Relaxed structures: Ta3Ag

In Ta3Ag at 8 GPa, every Ag atom was replaced by Co, Ni, Cu or Pt. Each began in the structure of Ta3Ag, and the atoms and the lattice relaxed at 8 GPa within its symmetry.

Ta3Ag (Cmmm), at 8 GPa, relaxed in PBEsol+SOC (our DFT code):
{"group": "Cmmm", "cell": {"a": 3.354, "b": 4.358, "c": 9.118}, "sites": [["Ag", "2d", 0, 0, 0.5], ["Ta", "2a", 0, 0, 0], ["Ta", "4l", 0, 0.5, 0.2493]]}

Ta3Ag (Cmmm), at 8 GPa, relaxed in r2SCAN+rVV10 (VASP):
{"group": "Cmmm", "cell": {"a": 3.371, "b": 4.375, "c": 9.204}, "sites": [["Ag", "2d", 0, 0, 0.5], ["Ta", "2a", 0, 0, 0], ["Ta", "4l", 0, 0.5, 0.2491]]}

Ta3Co (Cmmm), at 8 GPa, relaxed in r2SCAN (our DFT code):
{"group": "Cmmm", "cell": {"a": 3.546, "b": 4.33, "c": 8.083}, "sites": [["Co", "2d", 0, 0, 0.5], ["Ta", "2a", 0, 0, 0], ["Ta", "4l", 0, 0.5, 0.2818]]}

Ta3Co (Cmmm), at 8 GPa, relaxed in PBEsol (VASP):
{"group": "Cmmm", "cell": {"a": 3.497, "b": 4.316, "c": 8.081}, "sites": [["Co", "2d", 0, 0, 0.5], ["Ta", "2a", 0, 0, 0], ["Ta", "4l", 0, 0.5, 0.2812]]}

Ta3Co (Cmmm), at 8 GPa, relaxed in PBEsol+SOC (our DFT code):
{"group": "Cmmm", "cell": {"a": 3.51, "b": 4.313, "c": 8.049}, "sites": [["Co", "2d", 0, 0, 0.5], ["Ta", "2a", 0, 0, 0], ["Ta", "4l", 0, 0.5, 0.2813]]}

Ta3Ni (Cmmm), at 8 GPa, relaxed in r2SCAN (our DFT code):
{"group": "Cmmm", "cell": {"a": 3.481, "b": 4.27, "c": 8.364}, "sites": [["Ni", "2d", 0, 0, 0.5], ["Ta", "2a", 0, 0, 0], ["Ta", "4l", 0, 0.5, 0.2769]]}

Ta3Ni (Cmmm), at 8 GPa, relaxed in PBEsol (VASP):
{"group": "Cmmm", "cell": {"a": 3.439, "b": 4.256, "c": 8.353}, "sites": [["Ni", "2d", 0, 0, 0.5], ["Ta", "2a", 0, 0, 0], ["Ta", "4l", 0, 0.5, 0.2761]]}

Ta3Ni (Cmmm), at 8 GPa, relaxed in PBEsol+SOC (our DFT code):
{"group": "Cmmm", "cell": {"a": 3.444, "b": 4.255, "c": 8.328}, "sites": [["Ni", "2d", 0, 0, 0.5], ["Ta", "2a", 0, 0, 0], ["Ta", "4l", 0, 0.5, 0.2761]]}

Ta3Cu (Cmmm), at 8 GPa, relaxed in r2SCAN (our DFT code):
{"group": "Cmmm", "cell": {"a": 3.437, "b": 4.27, "c": 8.648}, "sites": [["Cu", "2d", 0, 0, 0.5], ["Ta", "2a", 0, 0, 0], ["Ta", "4l", 0, 0.5, 0.2689]]}

Ta3Cu (Cmmm), at 8 GPa, relaxed in PBEsol (VASP):
{"group": "Cmmm", "cell": {"a": 3.405, "b": 4.255, "c": 8.62}, "sites": [["Cu", "2d", 0, 0, 0.5], ["Ta", "2a", 0, 0, 0], ["Ta", "4l", 0, 0.5, 0.268]]}

Ta3Cu (Cmmm), at 8 GPa, relaxed in PBEsol+SOC (our DFT code):
{"group": "Cmmm", "cell": {"a": 3.408, "b": 4.256, "c": 8.59}, "sites": [["Cu", "2d", 0, 0, 0.5], ["Ta", "2a", 0, 0, 0], ["Ta", "4l", 0, 0.5, 0.2683]]}

Ta3Pt (Cmmm), at 8 GPa, relaxed in r2SCAN (our DFT code):
{"group": "Cmmm", "cell": {"a": 3.552, "b": 4.323, "c": 8.677}, "sites": [["Pt", "2d", 0, 0, 0.5], ["Ta", "2a", 0, 0, 0], ["Ta", "4l", 0, 0.5, 0.2616]]}

Ta3Pt (Cmmm), at 8 GPa, relaxed in PBEsol (VASP):
{"group": "Cmmm", "cell": {"a": 3.514, "b": 4.3, "c": 8.666}, "sites": [["Pt", "2d", 0, 0, 0.5], ["Ta", "2a", 0, 0, 0], ["Ta", "4l", 0, 0.5, 0.2612]]}

Ta3Pt (Cmmm), at 8 GPa, relaxed in PBEsol+SOC (our DFT code):
{"group": "Cmmm", "cell": {"a": 3.521, "b": 4.3, "c": 8.637}, "sites": [["Pt", "2d", 0, 0, 0.5], ["Ta", "2a", 0, 0, 0], ["Ta", "4l", 0, 0.5, 0.2611]]}

Ta3Pt (Cmmm), at 8 GPa, relaxed in r2SCAN+rVV10 (VASP):
{"group": "Cmmm", "cell": {"a": 3.548, "b": 4.322, "c": 8.67}, "sites": [["Pt", "2d", 0, 0, 0.5], ["Ta", "2a", 0, 0, 0], ["Ta", "4l", 0, 0.5, 0.2615]]}
